Relaxed surfaces of ZnSiAl6P8 (P3m1)

Miller indices refer to the conventional cell with roughly a = 7.7 Å, c = 6.3 Å. A slab's termination, or an adsorbate's site, needn't be the most stable one. Unless it was free, the lattice is the bulk crystal's, which may come from another functional.

A (10-10) slab (12 Al, 16 P, 2 Si and 2 Zn atoms), relaxed in r2SCAN with the first 16 atoms held:
32
Lattice="6.3177 0 0 0 7.6896 0 0 0 25.1536" pbc="T T F"
Al 0.061 1.896 10.345
Al 0.061 5.794 10.345
P 3.954 1.975 10.391
P 3.954 5.715 10.391
P 0.761 0 11.487
Al 3.098 0 11.524
P 0.89 3.845 11.47
Si 3.181 3.845 11.47
P 3.954 3.845 13.629
P 3.94 0 13.69
Zn 6.285 0 13.69
Al 0.061 3.845 13.721
P 0.761 1.908 14.792
Al 3.098 1.876 14.773
P 0.761 5.782 14.792
Al 3.098 5.814 14.773
P 3.786 3.845 6.761
P 3.866 0 7.019
Zn 5.919 3.845 7.447
Al 6.041 0 7.566
Al 3.179 2.004 8.036
Al 3.179 5.686 8.036
P 0.798 1.964 8.123
P 0.798 5.726 8.123
Al 0.141 1.98 17.041
Al 0.141 5.709 17.041
P 3.985 1.887 17.077
P 3.985 5.803 17.077
Si 2.907 0 17.625
Al 2.771 3.845 17.686
P 0.85 0 18.201
P 0.641 3.845 18.4

A (11-20) slab (18 Al, 24 P, 3 Si and 3 Zn atoms), relaxed in r2SCAN:
48
Lattice="6.3177 0 0 0 13.3188 0 0 0 25.5271" pbc="T T F"
P 0.768 12.133 6.659
P 3.962 1.267 7.093
Al 6.186 0.695 7.483
Al 2.836 12.559 7.472
P 0.7 8.741 8.627
Zn 0.098 11.028 8.711
P 3.928 4.41 8.845
P 0.976 2.206 8.946
P 3.996 11.098 8.861
Si 3.309 2.255 8.986
Al 2.792 9.17 9.287
Al 6.138 4.189 9.415
Al 0.102 7.883 10.683
Al 3.176 5.51 10.83
P 0.827 5.642 10.839
P 0.813 12.151 10.771
Al 3.171 12.176 10.811
Al 0.13 1.053 10.919
P 4.019 1.12 10.85
P 3.977 7.826 10.883
P 0.832 2.279 12.764
Al 3.18 2.288 12.764
Zn 0.012 4.507 12.764
P 3.977 4.482 12.764
P 0.916 8.857 12.764
Si 3.209 8.859 12.764
P 4.016 11.013 12.764
Al 0.138 11.119 12.764
Al 0.13 1.053 14.608
P 3.977 7.826 14.644
P 4.019 1.12 14.677
Al 3.176 5.51 14.697
P 0.827 5.642 14.688
Al 3.171 12.176 14.716
Al 0.102 7.883 14.844
P 0.813 12.151 14.756
Al 6.138 4.189 16.112
Al 2.792 9.17 16.24
Si 3.309 2.255 16.541
P 0.976 2.206 16.581
P 3.928 4.41 16.682
P 3.996 11.098 16.667
Zn 0.098 11.028 16.817
P 0.7 8.741 16.9
Al 6.186 0.695 18.044
Al 2.836 12.559 18.055
P 3.962 1.267 18.434
P 0.768 12.133 18.868

A (10-10) slab (12 Al, 16 P, 2 Si and 2 Zn atoms), relaxed in r2SCAN with the first 16 atoms held:
32
Lattice="6.3177 0 0 0 7.6896 0 0 0 25.0457" pbc="T T F"
Al 0.061 0 10.345
P 3.954 0 10.254
P 3.94 3.845 10.315
Zn 6.285 3.845 10.315
P 0.761 1.937 11.416
Al 3.098 1.969 11.398
Al 3.098 5.721 11.398
P 0.761 5.753 11.416
Al 0.061 1.896 13.629
Al 0.061 5.794 13.629
P 3.954 1.975 13.675
P 3.954 5.715 13.675
P 0.761 0 14.771
Al 3.098 0 14.808
P 0.89 3.845 14.754
Si 3.181 3.845 14.754
P 3.844 1.832 6.904
P 3.844 5.857 6.904
Al 6.034 1.921 7.519
Al 6.034 5.769 7.519
P 0.834 3.845 7.959
P 0.923 0 8.071
Si 3.255 0 8.092
Al 3.201 3.845 8.106
P 3.963 3.845 16.863
P 3.969 0 17.002
Zn 0.079 0 17.121
Al 0.151 3.845 17.136
Al 2.746 1.887 17.586
Al 2.746 5.802 17.586
P 0.655 1.938 18.334
P 0.655 5.752 18.334

A (21-30) slab (30 Al, 40 P, 5 Si and 5 Zn atoms), relaxed in r2SCAN with the first 32 atoms held:
80
Lattice="6.3177 0 0 0 20.3447 0 0 0 25.7944" pbc="T T F"
Al 0.061 1.433 10.78
P 3.954 1.493 10.849
P 3.94 11.626 10.803
Zn 6.285 11.626 10.803
P 0.761 9.462 11.219
Al 3.098 9.499 11.212
P 0.761 19.613 11.238
Al 3.098 19.601 11.273
P 3.954 15.278 12.004
P 3.954 5.027 12.073
Al 0.061 5.116 12.056
Al 0.061 15.249 12.09
Al 3.098 13.043 12.44
P 0.89 2.906 12.481
Si 3.181 2.906 12.481
P 0.761 13.068 12.468
Al 0.061 8.699 13.297
P 3.94 18.892 13.32
Zn 6.285 18.892 13.32
P 3.954 8.759 13.366
P 0.761 16.728 13.736
Al 3.098 16.765 13.729
P 0.761 6.534 13.755
Al 3.098 6.522 13.79
P 3.954 2.2 14.521
Al 0.061 2.17 14.607
P 3.954 12.292 14.59
Al 0.061 12.382 14.573
P 0.89 10.172 14.998
Si 3.181 10.172 14.998
P 0.761 20.334 14.985
Al 3.098 20.309 14.957
P 3.91 0.713 6.984
P 3.924 10.844 7.019
P 0.715 18.651 7.27
P 0.952 8.628 7.442
Al 6.098 0.397 7.553
Al 6.144 10.63 7.654
Al 2.86 19.233 7.822
P 3.784 4.42 7.976
Si 2.991 9.143 8.01
P 3.872 14.666 8.218
Al 3.184 2.276 8.628
Zn 5.931 4.153 8.619
P 0.848 12.428 8.59
P 0.798 2.149 8.655
Al 3.203 12.42 8.742
Al 6.078 14.409 8.769
P 3.977 7.916 9.549
Al 0.068 18.213 9.479
Al 0.108 7.926 9.584
P 3.949 18.056 9.579
Al 3.11 5.593 9.828
P 0.753 5.726 9.909
Si 3.208 15.93 9.959
P 0.908 16.019 9.983
Al 0.104 15.933 15.831
P 3.98 15.942 15.85
P 3.937 5.822 15.869
Zn 6.316 5.924 15.96
P 0.764 3.658 16.272
Al 3.124 3.653 16.298
P 0.746 13.766 16.318
Al 3.105 13.702 16.437
Si 2.938 17.562 16.925
P 3.954 9.506 17.006
Al 2.763 7.423 17.062
P 3.994 19.505 17.107
Al 0.149 19.603 17.14
Al 0.141 9.39 17.261
P 0.911 17.38 17.546
P 0.669 7.198 17.795
Al 6.123 2.407 17.95
Zn 6.011 12.613 18.11
Al 2.829 0.9 18.283
Al 2.78 11.206 18.332
P 3.922 2.885 18.386
P 3.834 13.212 18.556
P 0.697 0.56 19.01
P 0.684 10.767 19.041

A (0001) slab (12 Al, 16 P, 2 Si and 2 Zn atoms), relaxed in r2SCAN with the first 8 atoms held:
32
Lattice="7.6896 0 0 -3.8448 6.6594 0 0 0 26.481" pbc="T T F"
Zn 3.845 2.22 13.193
Al 0 2.189 13.288
Al -1.949 5.565 13.288
Al 1.949 5.565 13.288
P 1.937 1.118 13.987
P 5.753 1.118 13.987
P 3.845 4.423 13.987
P 0 4.44 14.117
P 5.578 1.219 7.542
P 2.125 1.221 7.55
P 3.85 4.209 7.55
Al 0.007 2.02 7.705
Al -2.09 5.646 7.723
Al 2.099 5.643 7.705
P 0.005 4.437 7.829
Al 2.033 1.171 9.92
Al 5.665 1.169 9.912
Al 3.847 4.313 9.92
Si 0.002 4.439 10.113
P 0.001 2.255 10.799
P -1.889 5.53 10.792
P 1.893 5.531 10.799
P 3.852 2.216 10.871
Al 1.957 1.044 16.319
Al 3.919 4.443 16.319
Si -0.077 4.484 16.403
Al 5.756 1.117 16.48
P 3.802 2.245 17.224
P 0.056 2.33 17.202
P 1.855 5.446 17.202
P -1.872 5.521 17.277
Zn 1.986 3.293 18.274
